Relaxed structures from a DFT study of these cases:
- interstitial N in Pd2Si (P-62m)
- a neutral Pd vacancy in Pd2Si (P-62m); the lowest of the inequivalent Pd sites
- N trapped at a vacancy of Pd in Pd2Si (P-62m); the lowest of the inequivalent Pd sites
- a neutral Si vacancy in Pd2Si (P-62m); the lowest of the inequivalent Si sites
- N trapped at a vacancy of Si in Pd2Si (P-62m); the lowest of the inequivalent Si sites
- N migration by the interstitial mechanism in Pd2Si (P-62m)

They can include metastable forms, forms that only their symmetry keeps from distorting, and reference structures, such as a clean host or a free molecule. Many lattices were held, and may come from another functional. Learned potentials proposed many of the starting structures, and made any amorphous part.

A supercell (1 N, 72 Pd and 36 Si atoms), relaxed in r2SCAN:
109
Lattice="0 -11.2138 0 -9.7114 -5.6069 0 0 0 -14.034" pbc="T T T"
Pd -8.853 -15.323 -14.003
Si -6.47 -14.946 -14.016
Pd -5.594 -12.704 -14.018
Pd -1.7 -11.15 -13.992
Pd -5.584 -9.769 -13.978
Si -3.246 -9.35 -13.995
Pd -2.453 -7.117 -13.999
Pd -4.968 -5.613 -14.003
Si -0.007 -3.748 -14.018
Si -3.242 -13.064 -13.948
Si -6.457 -7.474 -13.916
Si -0.018 -7.499 -13.948
Pd -7.804 -9.034 -12.358
Pd -0.686 -5.604 -12.359
Pd -1.245 -2.225 -12.359
Si -6.484 -11.247 -12.266
Si -9.691 -5.6 -12.264
Si -3.252 -5.595 -12.265
Pd -7.704 -13.458 -12.237
Pd -3.927 -11.247 -12.245
Pd -1.241 -8.985 -12.243
Pd -4.547 -7.792 -12.239
Pd -7.157 -5.56 -12.236
Pd -4.541 -3.409 -12.241
Pd -5.652 -9.721 -10.553
Pd -2.353 -4.121 -10.554
Pd -8.864 -15.342 -10.477
Pd -5.613 -12.689 -10.476
Pd -8.205 -11.21 -10.544
Pd -1.711 -11.244 -10.545
Si -9.705 -9.348 -10.508
Si -3.243 -9.35 -10.547
Si -6.475 -7.466 -10.506
Si -0.001 -7.48 -10.502
Pd -8.856 -7.111 -10.547
Pd -2.369 -7.081 -10.536
Pd -4.944 -5.601 -10.478
Si -3.237 -1.876 -10.521
Si -6.473 -14.946 -10.45
Pd -7.774 -13.388 -8.77
Si -6.488 -11.175 -8.77
Pd -3.922 -11.116 -8.77
Pd -7.757 -9.004 -8.771
Pd -1.346 -9.045 -8.77
Pd -4.479 -7.85 -8.77
Pd -7.183 -5.648 -8.77
Si -3.197 -5.606 -8.77
Pd -0.685 -5.603 -8.771
Pd -4.435 -3.381 -8.77
Pd -1.267 -2.224 -8.771
Si -0.027 -0.036 -8.77
Pd -8.864 -15.342 -7.063
Si -6.473 -14.946 -7.091
Pd -5.614 -12.689 -7.064
Pd -4.944 -5.601 -7.062
Pd -8.205 -11.21 -6.997
Pd -1.711 -11.244 -6.996
Pd -5.652 -9.721 -6.988
Si -9.706 -9.348 -7.034
Si -3.243 -9.35 -6.994
Si -6.475 -7.466 -7.035
Si -0.001 -7.479 -7.038
Pd -8.856 -7.111 -6.994
Pd -2.369 -7.081 -7.005
Pd -2.353 -4.121 -6.987
Si -3.237 -1.876 -7.02
Pd -7.705 -13.457 -5.303
Si -6.484 -11.247 -5.275
Pd -3.927 -11.247 -5.295
Pd -1.242 -8.985 -5.297
Pd -4.546 -7.792 -5.301
Si -9.691 -5.601 -5.277
Pd -7.157 -5.561 -5.305
Si -3.253 -5.595 -5.276
Pd -4.541 -3.409 -5.299
Pd -7.804 -9.034 -5.183
Pd -0.686 -5.604 -5.183
Pd -1.246 -2.225 -5.182
Si -3.242 -13.064 -3.593
Pd -5.584 -9.768 -3.563
Si -6.457 -7.474 -3.624
Si -0.018 -7.499 -3.593
Pd -8.853 -15.323 -3.537
Si -6.47 -14.946 -3.525
Pd -5.594 -12.704 -3.523
Pd -8.153 -11.258 -3.479
Pd -1.7 -11.15 -3.549
Si -3.246 -9.35 -3.545
Pd -2.453 -7.117 -3.541
Pd -8.843 -7.044 -3.482
Pd -4.968 -5.613 -3.537
Pd -2.418 -4.141 -3.483
Si -0.007 -3.747 -3.524
Pd -7.669 -13.479 -1.753
Si -6.397 -11.227 -1.753
Pd -3.897 -11.208 -1.753
Si -0.022 -11.137 -1.754
N -9.641 -9.325 -1.754
Pd -1.228 -8.943 -1.754
Pd -7.426 -8.789 -1.753
Pd -4.607 -7.812 -1.754
Pd -0.682 -5.956 -1.754
Si -3.297 -5.659 -1.753
Pd -7.159 -5.492 -1.754
Pd -4.588 -3.447 -1.754
Pd -1.594 -2.042 -1.754
Pd -8.153 -11.258 -0.027
Pd -8.843 -7.044 -0.025
Pd -2.418 -4.141 -0.023

A supercell (1 N, 71 Pd and 36 Si atoms), relaxed in r2SCAN:
108
Lattice="0 -11.2138 0 -9.7114 -5.6069 0 0 0 -14.034" pbc="T T T"
Pd -5.578 -12.671 -13.963
Pd -1.706 -11.341 -14.013
Pd -5.604 -9.726 -14.002
Si -3.257 -9.426 -13.975
Si -9.673 -9.312 -13.978
Si -6.46 -7.446 -13.976
Pd -8.815 -7.048 -13.977
Pd -4.974 -5.549 -13.986
Si -6.493 -14.925 -13.869
Pd -7.886 -13.329 -12.365
Pd -0.656 -5.724 -12.414
Si -6.525 -11.199 -12.286
Si -0.017 -11.201 -12.266
Pd -1.404 -9.081 -12.31
Pd -7.753 -9.013 -12.268
Si -3.201 -5.611 -12.299
Pd -4.392 -3.369 -12.279
Pd -1.208 -2.287 -12.27
Pd -3.92 -11.195 -12.236
Pd -4.602 -7.774 -12.238
Pd -7.182 -5.508 -12.248
Pd -5.663 -12.728 -10.574
Pd -2.399 -7.109 -10.556
Pd -8.911 -15.29 -10.537
Si -6.512 -14.946 -10.512
Pd -1.716 -11.268 -10.514
Pd -8.209 -11.202 -10.518
Pd -5.628 -9.747 -10.502
Si -3.247 -9.377 -10.519
Si -9.685 -9.323 -10.486
Si -6.452 -7.463 -10.482
Si -0.032 -7.455 -10.523
Pd -8.823 -7.061 -10.518
Pd -4.946 -5.562 -10.514
Pd -2.319 -4.178 -10.53
Si -3.244 -1.913 -10.537
Pd -7.773 -13.413 -8.77
Si -6.477 -11.254 -8.77
Pd -3.947 -11.306 -8.77
Si -0.01 -11.196 -8.77
Pd -7.742 -9.001 -8.77
Pd -1.36 -9.041 -8.77
Pd -4.519 -7.8 -8.77
Pd -0.688 -5.7 -8.77
Si -3.223 -5.619 -8.77
Pd -7.182 -5.513 -8.77
Pd -4.42 -3.344 -8.77
Pd -1.235 -2.247 -8.77
Si -9.685 -9.323 -7.054
Si -6.452 -7.463 -7.059
Pd -8.911 -15.29 -7.003
Si -6.512 -14.946 -7.027
Pd -5.663 -12.728 -6.967
Pd -1.716 -11.268 -7.027
Pd -8.209 -11.202 -7.022
Pd -5.628 -9.747 -7.038
Si -3.247 -9.377 -7.021
Si -0.032 -7.455 -7.017
Pd -8.823 -7.061 -7.022
Pd -2.399 -7.109 -6.985
Pd -4.946 -5.562 -7.027
Pd -2.318 -4.178 -7.01
Si -3.244 -1.913 -7.003
Si -6.525 -11.199 -5.255
Pd -3.92 -11.195 -5.305
Si -0.018 -11.201 -5.274
Pd -7.751 -9.013 -5.273
Pd -4.602 -7.774 -5.302
Pd -7.183 -5.508 -5.292
Pd -4.391 -3.369 -5.262
Pd -1.208 -2.286 -5.271
Pd -7.886 -13.329 -5.175
Pd -1.403 -9.081 -5.231
Si -3.201 -5.611 -5.242
Pd -0.655 -5.727 -5.125
Si -6.493 -14.925 -3.671
Pd -5.578 -12.671 -3.577
Si -3.257 -9.426 -3.566
Si -9.673 -9.312 -3.562
Si -6.46 -7.446 -3.564
Pd -8.815 -7.048 -3.564
Pd -4.974 -5.549 -3.554
Pd -8.928 -15.301 -3.482
Pd -1.706 -11.341 -3.528
Pd -5.603 -9.726 -3.539
Pd -2.482 -7.138 -3.464
Si -3.211 -1.956 -3.496
Pd -8.147 -11.157 -3.364
Si -0.111 -7.443 -3.386
Pd -2.322 -4.197 -3.419
Pd -7.388 -13.705 -1.754
Si -6.328 -11.197 -1.753
Pd -3.895 -11.248 -1.753
Pd -1.592 -9.212 -1.753
Pd -7.644 -8.878 -1.753
Pd -4.707 -7.735 -1.753
Si -9.705 -5.642 -1.754
Pd -7.164 -5.619 -1.753
Si -3.332 -5.628 -1.753
Pd -4.503 -3.365 -1.753
Pd -1.064 -2.331 -1.753
N -9.394 -12.635 -1.748
Pd -8.148 -11.157 -0.143
Si -0.112 -7.444 -0.111
Pd -2.322 -4.197 -0.088
Pd -8.928 -15.302 -0.025
Pd -2.483 -7.138 -0.042
Si -3.211 -1.956 -0.01

A supercell (1 N, 71 Pd and 36 Si atoms), relaxed in r2SCAN:
108
Lattice="0 -11.2138 0 -9.7114 -5.6069 0 0 0 -14.034" pbc="T T T"
Pd -8.817 -15.376 -13.972
Si -9.677 -13.113 -13.991
Si -3.258 -13.004 -13.969
Pd -5.609 -12.702 -14.01
Pd -1.707 -11.095 -14.014
Pd -4.975 -5.664 -13.983
Si -6.464 -3.763 -13.979
Pd -5.582 -9.757 -13.95
Si -6.49 -7.503 -13.852
Pd -7.894 -9.099 -12.359
Pd -0.662 -5.526 -12.409
Pd -7.761 -13.408 -12.268
Si -6.53 -11.237 -12.283
Pd -1.213 -8.931 -12.27
Pd -4.4 -7.839 -12.274
Si -3.208 -5.609 -12.293
Pd -1.366 -2.149 -12.327
Si -0.014 -0.014 -12.266
Pd -3.924 -11.25 -12.237
Pd -7.177 -5.695 -12.239
Pd -4.622 -3.443 -12.229
Pd -5.662 -9.703 -10.581
Pd -2.395 -4.105 -10.566
Pd -8.828 -15.362 -10.521
Si -9.69 -13.1 -10.49
Si -3.252 -13.056 -10.525
Pd -5.636 -12.683 -10.49
Pd -8.212 -11.22 -10.512
Pd -1.719 -11.175 -10.52
Si -3.242 -9.309 -10.54
Si -6.508 -7.481 -10.495
Pd -8.903 -7.132 -10.529
Pd -2.324 -7.044 -10.525
Pd -4.944 -5.655 -10.5
Si -0.03 -3.754 -10.505
Si -6.454 -3.749 -10.466
Pd -7.768 -13.418 -8.765
Si -6.478 -11.168 -8.767
Pd -3.946 -11.11 -8.772
Pd -7.753 -9.006 -8.767
Pd -1.238 -8.977 -8.768
Pd -4.426 -7.876 -8.766
Pd -7.184 -5.671 -8.766
Si -3.215 -5.595 -8.767
Pd -0.695 -5.514 -8.767
Pd -4.503 -3.414 -8.768
Pd -1.354 -2.181 -8.77
Si -0.015 -0.011 -8.769
Si -6.453 -3.749 -7.069
Pd -8.829 -15.367 -7.013
Si -9.687 -13.103 -7.04
Si -3.248 -13.057 -7.015
Pd -5.629 -12.683 -7.049
Pd -8.212 -11.221 -7.017
Pd -1.719 -11.171 -7.023
Pd -5.659 -9.703 -6.955
Si -3.24 -9.307 -6.997
Si -6.511 -7.484 -7.029
Pd -8.906 -7.135 -7.007
Pd -2.319 -7.041 -7.006
Pd -4.946 -5.655 -7.032
Pd -2.395 -4.108 -6.973
Si -0.029 -3.755 -7.013
Pd -7.742 -13.421 -5.276
Pd -3.918 -11.253 -5.303
Si -6.522 -11.239 -5.256
Pd -1.217 -8.934 -5.267
Pd -4.396 -7.839 -5.261
Pd -7.181 -5.708 -5.291
Pd -4.612 -3.442 -5.303
Si -0.019 -0.023 -5.272
Pd -7.884 -9.095 -5.17
Si -3.203 -5.604 -5.24
Pd -1.384 -2.143 -5.224
Pd -0.657 -5.495 -5.113
Si -6.487 -7.505 -3.686
Pd -8.819 -15.38 -3.572
Si -9.674 -13.116 -3.559
Si -3.255 -13.006 -3.567
Pd -5.574 -9.76 -3.586
Pd -4.972 -5.664 -3.554
Si -6.463 -3.766 -3.56
Pd -5.602 -12.704 -3.526
Pd -1.708 -11.096 -3.523
Si -3.211 -9.262 -3.493
Pd -8.92 -7.125 -3.469
Pd -2.479 -4.078 -3.467
Pd -8.145 -11.268 -3.375
Pd -2.33 -7.02 -3.412
Si -0.103 -3.778 -3.369
Si -9.709 -16.774 -1.753
Pd -7.665 -13.54 -1.758
Si -6.333 -11.225 -1.753
Pd -1.066 -8.887 -1.755
Pd -7.369 -8.721 -1.754
Pd -4.532 -7.845 -1.751
Pd -7.16 -5.558 -1.754
Si -3.332 -5.581 -1.75
Pd -1.605 -2.009 -1.753
Pd -3.9 -11.162 -1.748
N -9.387 -9.711 -1.709
Pd -4.71 -3.487 -1.749
Pd -8.154 -11.261 -0.146
Pd -2.335 -7.025 -0.093
Si -0.113 -3.765 -0.058
Si -3.215 -9.266 -0.007
Pd -8.91 -7.112 -0.03
Pd -2.487 -4.08 -0.026

A supercell (1 N, 72 Pd and 35 Si atoms), relaxed in r2SCAN:
108
Lattice="0 -11.2138 0 -9.7114 -5.6069 0 0 0 -14.034" pbc="T T T"
Pd -8.834 -15.326 -13.966
Pd -5.622 -12.727 -13.975
Pd -8.201 -11.103 -14.018
Pd -8.942 -7.149 -14.022
Pd -4.975 -5.597 -13.972
Pd -2.287 -4.173 -14.023
Si -6.476 -3.74 -13.921
Si -6.477 -11.184 -12.275
Pd -3.898 -11.23 -12.284
Pd -1.284 -8.975 -12.282
Pd -7.452 -8.848 -12.289
Pd -4.54 -7.835 -12.277
Pd -0.703 -5.945 -12.289
Si -3.211 -5.62 -12.272
Pd -1.556 -2.032 -12.294
Si -0.031 -0.021 -12.272
Pd -7.787 -13.354 -12.249
Pd -7.204 -5.674 -12.242
Pd -4.434 -3.401 -12.249
Si 0 -3.741 -11.873
Pd -8.266 -11.04 -10.556
Pd -2.188 -4.147 -10.552
Pd -8.847 -15.342 -10.537
Si -9.71 -13.084 -10.494
Pd -5.637 -12.71 -10.536
Pd -1.704 -11.147 -10.495
Pd -5.565 -9.779 -10.492
Si -3.24 -9.346 -10.483
Si -6.481 -7.47 -10.487
Pd -8.971 -7.246 -10.548
Pd -2.453 -7.112 -10.491
Pd -4.954 -5.591 -10.53
Si -6.48 -3.74 -10.527
Si -3.242 -1.878 -10.501
Pd -7.821 -13.345 -8.81
Si -6.5 -11.211 -8.784
Pd -7.201 -5.688 -8.808
Si -3.219 -5.587 -8.784
Pd -4.401 -3.375 -8.81
Si 0.001 -0.02 -8.784
Pd -3.916 -11.289 -8.747
Pd -1.233 -8.969 -8.745
Pd -7.551 -8.9 -8.735
Pd -4.571 -7.796 -8.743
Pd -0.688 -5.837 -8.736
Pd -1.473 -2.091 -8.734
Si 0 -3.738 -7.636
Pd -8.833 -15.348 -7.041
Pd -5.65 -12.722 -7.045
Pd -1.704 -11.159 -6.985
Pd -8.213 -11.134 -7.018
Pd -5.575 -9.775 -6.986
Si -3.239 -9.346 -7.002
Si -6.475 -7.474 -6.994
Si -0.002 -7.478 -6.991
Pd -8.916 -7.153 -7.024
Pd -2.438 -7.106 -6.986
Pd -4.955 -5.574 -7.044
Pd -2.295 -4.147 -7.019
Si -6.48 -3.742 -7.019
Si -3.244 -1.873 -6.989
Pd -7.775 -13.399 -5.309
Si -6.47 -11.223 -5.27
Pd -4.58 -7.795 -5.255
Pd -7.173 -5.639 -5.316
Si -3.244 -5.606 -5.271
Pd -4.472 -3.386 -5.311
Si -0.001 -0.001 -5.272
Pd -3.912 -11.289 -5.246
Pd -7.638 -8.953 -5.202
Pd -1.227 -8.962 -5.249
Pd -0.698 -5.725 -5.2
Pd -1.377 -2.139 -5.197
Si 0.001 -3.736 -3.848
Pd -8.818 -15.339 -3.542
Si -3.237 -13.069 -3.527
Pd -5.639 -12.737 -3.531
Pd -8.15 -11.23 -3.512
Pd -1.689 -11.125 -3.47
Pd -5.557 -9.798 -3.48
Si -3.241 -9.347 -3.515
Si -6.464 -7.485 -3.538
Si -0.014 -7.484 -3.544
Pd -2.472 -7.114 -3.48
Pd -8.86 -7.049 -3.507
Pd -4.974 -5.577 -3.539
Pd -2.415 -4.151 -3.505
Si -6.477 -3.74 -3.543
N -9.706 -9.354 -2.071
Pd -3.913 -11.387 -1.758
Pd -7.62 -8.914 -1.771
Pd -1.117 -8.89 -1.759
Pd -4.673 -7.747 -1.76
Pd -0.672 -5.765 -1.772
Pd -1.406 -2.149 -1.767
Si -9.662 -16.77 -1.724
Pd -7.727 -13.437 -1.724
Si -6.464 -11.279 -1.723
Pd -7.166 -5.559 -1.723
Si -3.302 -5.592 -1.725
Pd -4.542 -3.423 -1.724
Pd -1.698 -11.138 -0.056
Si -3.225 -1.91 -0.052
Si -9.686 -13.052 -0.04
Pd -5.565 -9.785 -0.049
Si -3.24 -9.346 -0.009
Si -6.516 -7.467 -0.047
Pd -2.461 -7.113 -0.048

A supercell (1 N, 72 Pd and 35 Si atoms), relaxed in r2SCAN:
108
Lattice="0 -11.2138 0 -9.7114 -5.6069 0 0 0 -14.034" pbc="T T T"
Si -9.704 -13.098 -13.955
Si -3.249 -13.082 -13.955
Pd -1.708 -11.169 -13.995
Pd -5.589 -9.759 -13.995
Si -3.24 -9.345 -13.991
Si -6.473 -7.46 -13.957
Pd -2.424 -7.108 -13.992
Pd -7.816 -13.343 -12.351
Si -6.515 -11.188 -12.297
Pd -3.927 -11.236 -12.257
Pd -1.243 -8.986 -12.252
Pd -4.551 -7.799 -12.253
Pd -7.197 -5.706 -12.347
Si -3.199 -5.585 -12.297
Pd -4.399 -3.378 -12.348
Si -0.003 -0.049 -12.296
Pd -7.598 -8.902 -12.2
Pd -0.678 -5.783 -12.202
Pd -1.427 -2.135 -12.205
Pd -8.813 -15.346 -10.572
Pd -5.644 -12.732 -10.577
Si -9.708 -9.345 -10.627
Pd -4.967 -5.563 -10.569
Si -6.475 -14.949 -10.544
Pd -8.18 -11.184 -10.527
Pd -1.706 -11.167 -10.487
Pd -5.583 -9.765 -10.481
Si -3.241 -9.349 -10.487
Si -6.483 -7.479 -10.483
Si -0.003 -7.471 -10.495
Pd -8.887 -7.098 -10.524
Pd -2.436 -7.11 -10.486
Pd -2.354 -4.148 -10.526
Si -3.23 -1.873 -10.496
Pd -7.772 -13.409 -8.782
Pd -3.937 -11.326 -8.78
Si -6.483 -11.248 -8.774
Pd -7.748 -8.991 -8.756
Pd -1.175 -8.961 -8.786
Pd -4.604 -7.75 -8.782
Si -9.683 -5.6 -8.773
Pd -7.163 -5.632 -8.777
Si -3.257 -5.583 -8.774
Pd -0.677 -5.634 -8.761
Pd -4.477 -3.377 -8.777
Pd -1.292 -2.208 -8.758
Pd -1.704 -11.152 -7.059
Pd -5.575 -9.77 -7.061
Si -3.242 -9.349 -7.075
Si -6.48 -7.487 -7.055
Si -0.013 -7.471 -7.057
Pd -2.444 -7.116 -7.061
Pd -8.817 -15.335 -6.995
Pd -5.64 -12.737 -6.989
Pd -8.177 -11.195 -7.01
Pd -8.881 -7.088 -7.006
Pd -4.971 -5.57 -6.993
Pd -2.358 -4.148 -7.007
Si -6.478 -3.74 -7.005
Si -3.224 -1.868 -7.049
Si -9.706 -9.342 -6.806
Pd -3.92 -11.273 -5.292
Si -6.492 -11.209 -5.255
Pd -1.226 -8.97 -5.289
Pd -7.614 -8.929 -5.336
Pd -4.571 -7.79 -5.292
Pd -0.681 -5.778 -5.334
Si -3.224 -5.596 -5.255
Pd -1.411 -2.129 -5.331
Si 0.001 -0.014 -5.255
Pd -7.8 -13.356 -5.207
Pd -7.195 -5.671 -5.207
Pd -4.428 -3.389 -5.206
Si -9.7 -13.094 -3.601
Pd -1.705 -11.153 -3.563
Pd -5.574 -9.771 -3.566
Si -3.24 -9.346 -3.56
Si -6.476 -7.46 -3.612
Pd -2.444 -7.111 -3.566
Si -3.252 -1.878 -3.603
Pd -8.844 -15.345 -3.48
Pd -5.632 -12.704 -3.481
Pd -8.255 -11.053 -3.465
Pd -8.961 -7.229 -3.471
Pd -4.948 -5.595 -3.48
Pd -2.204 -4.15 -3.469
Si -6.473 -3.738 -3.46
Si -9.71 -9.347 -2.335
Pd -3.91 -11.171 -1.753
Pd -1.31 -9.005 -1.754
Pd -7.375 -8.761 -1.795
Pd -4.486 -7.853 -1.752
Pd -0.665 -6.052 -1.793
Pd -1.666 -2.008 -1.796
Si -0.027 -0.018 -1.751
Pd -7.767 -13.378 -1.723
Si -6.479 -11.182 -1.749
Pd -7.192 -5.642 -1.73
Si -3.208 -5.621 -1.748
Pd -4.458 -3.405 -1.729
N -9.704 -9.336 -0.564
Pd -8.857 -15.367 -0.006
Pd -5.636 -12.687 -0.008
Pd -8.294 -10.995 -0.018
Pd -8.992 -7.286 -0.025
Pd -4.93 -5.597 -0.008
Pd -2.141 -4.146 -0.023
Si -6.474 -3.739 -0.021
